Relaxed structures from a DFT study of the 180° domain wall on (21-30) in wurtzite Zn0.583Mg0.417O

They can include metastable forms and reference structures, such as a clean host or a free molecule. Learned potentials proposed many of the starting structures, and made any amorphous part.

The alloy with the wall at one place (Mg45O108Zn63), relaxed in r2SCAN+rVV10:
216
Lattice="10.2896 0 0 0 8.5803 0 -0.0084 3.0512 28.7925" pbc="T T T"
O 7.94 0.238 0.39
Zn 9.982 0.245 0.398
O 2.826 0.254 0.377
Zn 4.856 0.269 0.399
Zn 2.248 2.064 0.731
O 0.199 2.084 0.751
O 5.426 2.082 0.765
Mg 7.421 2.059 0.772
O 2.811 5.776 1.444
Zn 4.849 5.766 1.478
O 7.969 5.766 1.477
Mg 9.975 5.781 1.463
O 0.286 7.604 1.804
Mg 2.247 7.611 1.776
O 5.386 7.607 1.81
Zn 7.377 7.597 1.8
O 2.815 2.702 2.492
Zn 4.795 2.709 2.506
O 8.011 2.705 2.515
Mg 9.979 2.712 2.523
Zn 2.229 4.548 2.848
O 5.409 4.536 2.878
Zn 7.394 4.534 2.885
O 0.254 4.551 2.868
O 2.836 8.215 3.552
Mg 4.805 8.22 3.578
O 7.986 8.219 3.578
Mg 9.959 8.242 3.557
O 0.25 1.486 3.937
Zn 2.224 1.471 3.922
O 5.401 1.474 3.915
Zn 7.38 1.487 3.924
O 2.813 5.164 4.632
Zn 4.794 5.173 4.64
O 8.018 5.159 4.644
Mg 9.989 5.152 4.652
O 0.234 7.007 4.977
Zn 2.218 7.02 4.998
O 5.426 7.001 4.975
Mg 7.391 6.98 4.976
O 2.824 2.079 5.691
Zn 4.809 2.101 5.678
O 7.998 2.086 5.699
Mg 9.969 2.075 5.713
O 5.41 3.934 6.041
Zn 7.389 3.926 6.034
O 0.261 3.914 6.053
Zn 2.24 3.918 6.051
Mg 4.819 7.588 6.735
O 2.853 7.601 6.763
O 7.956 7.602 6.751
Zn 9.947 7.612 6.769
O 0.277 0.867 7.128
Mg 2.244 0.853 7.108
O 5.376 0.854 7.097
Zn 7.356 0.868 7.101
O 2.841 4.527 7.818
Zn 4.82 4.525 7.823
O 7.982 4.543 7.813
Zn 9.967 4.55 7.82
O 0.281 6.384 8.177
Mg 2.248 6.358 8.154
O 5.387 6.38 8.169
Zn 7.369 6.377 8.178
O 2.839 1.457 8.877
Mg 4.811 1.484 8.858
O 7.978 1.468 8.874
Mg 9.949 1.468 8.891
O 0.254 3.305 9.235
Zn 2.239 3.302 9.239
O 5.407 3.304 9.237
Zn 7.38 3.311 9.216
O 2.803 6.991 9.928
Zn 4.79 6.988 9.947
O 8 6.995 9.933
Mg 9.966 6.987 9.943
O 0.277 8.821 10.285
Mg 2.249 8.836 10.317
O 5.372 8.841 10.288
Zn 7.347 8.816 10.278
O 2.857 3.916 11.007
Mg 4.827 3.946 10.988
O 7.965 3.927 10.998
Zn 9.952 3.922 11.01
O 0.261 5.76 11.35
Zn 7.369 5.776 11.329
Zn 2.247 5.755 11.361
O 5.397 5.776 11.365
Zn 9.934 9.431 12.045
O 2.855 9.438 12.073
Mg 4.825 9.448 12.071
O 7.949 9.436 12.054
O 0.278 2.682 12.408
Mg 2.251 2.69 12.417
O 5.368 2.714 12.42
Zn 7.348 2.7 12.404
O 2.857 6.374 13.134
Mg 4.823 6.383 13.137
O 7.964 6.377 13.111
Zn 9.948 6.363 13.124
O 0.28 8.205 13.458
Mg 2.252 8.207 13.476
O 5.387 8.219 13.486
Zn 7.368 8.211 13.492
O 2.848 3.296 14.191
Mg 4.814 3.305 14.214
O 7.951 3.295 14.183
Zn 9.932 3.311 14.164
O 0.252 5.133 14.512
Mg 2.258 5.124 14.508
O 5.366 5.142 14.532
Zn 7.401 5.134 14.498
O 2.791 8.832 15.246
Zn 4.827 8.85 15.25
O 7.962 8.832 15.232
Zn 9.993 8.846 15.208
O 0.221 2.099 15.598
Mg 2.236 2.077 15.586
O 5.417 2.083 15.608
Mg 7.416 2.064 15.6
O 7.496 5.749 16.37
Mg 0.271 5.762 16.371
O 2.275 5.757 16.367
Zn 5.455 5.768 16.39
Mg 2.859 7.568 16.746
Zn 8.03 7.58 16.732
O 10.07 7.599 16.732
O 4.862 7.573 16.754
O 2.269 2.685 17.449
Mg 0.266 2.711 17.47
Zn 5.474 2.693 17.485
O 7.514 2.686 17.453
Zn 2.87 4.514 17.753
O 4.866 4.523 17.78
Zn 8.04 4.533 17.809
O 10.016 4.546 17.79
Mg 0.326 8.204 18.5
O 2.294 8.209 18.507
Zn 5.488 8.212 18.49
O 7.464 8.2 18.496
Mg 2.88 10.053 18.839
O 4.853 10.039 18.851
Zn 8.062 10.038 18.872
O 10.04 10.037 18.865
Zn 0.331 5.149 19.564
O 2.312 5.149 19.55
Zn 5.469 5.141 19.552
O 7.444 5.141 19.575
Mg 2.905 6.981 19.911
O 4.88 6.987 19.919
Mg 8.037 6.97 19.91
O 10.005 6.988 19.913
O 2.316 10.642 20.624
Zn 5.472 10.634 20.623
O 7.449 10.65 20.633
Zn 0.335 10.666 20.64
Zn 2.898 3.903 20.947
O 4.886 3.908 20.969
Mg 8.035 3.906 20.975
O 10.003 3.921 20.981
Mg 0.312 7.579 21.68
O 2.28 7.605 21.663
Zn 5.49 7.608 21.692
O 7.474 7.588 21.683
Mg 2.892 9.428 22.046
Zn 8.064 9.433 22.05
O 4.859 9.436 22.056
O 10.049 9.424 22.057
O 2.323 4.533 22.734
Mg 5.442 4.547 22.735
O 7.412 4.527 22.724
Zn 0.341 4.532 22.751
Zn 8.039 6.346 23.123
Zn 2.896 6.395 23.074
O 4.877 6.378 23.102
O 10.019 6.367 23.1
Mg 0.325 10.05 23.824
O 2.296 10.042 23.809
O 7.448 10.043 23.817
Mg 5.478 10.063 23.81
O 4.878 3.313 24.144
Zn 8.041 3.323 24.141
Zn 2.901 3.299 24.163
O 10.02 3.303 24.154
Zn 0.338 6.997 24.86
O 2.326 6.98 24.871
Mg 5.451 6.978 24.874
O 7.417 6.986 24.87
Zn 2.918 8.83 25.227
O 4.897 8.823 25.213
Mg 8.05 8.805 25.216
O 10.015 8.829 25.231
Zn 0.309 3.911 25.936
O 2.295 3.914 25.929
Zn 5.465 3.933 25.915
O 7.442 3.923 25.918
Mg 2.876 5.743 26.293
O 4.839 5.759 26.283
Zn 8.053 5.755 26.265
O 10.037 5.76 26.276
Mg 0.317 9.424 27.013
O 2.288 9.423 27.002
Zn 5.49 9.433 26.989
O 7.469 9.429 26.982
Zn 2.883 11.253 27.305
O 4.923 11.27 27.329
Mg 7.995 11.271 27.326
O 9.998 11.252 27.319
Mg 0.261 6.397 28.05
O 2.262 6.383 28.023
Zn 5.469 6.359 28.02
O 7.509 6.355 28.052
Zn 2.891 8.173 28.387
O 4.934 8.192 28.404
Mg 7.981 8.202 28.404
O 9.985 8.212 28.401
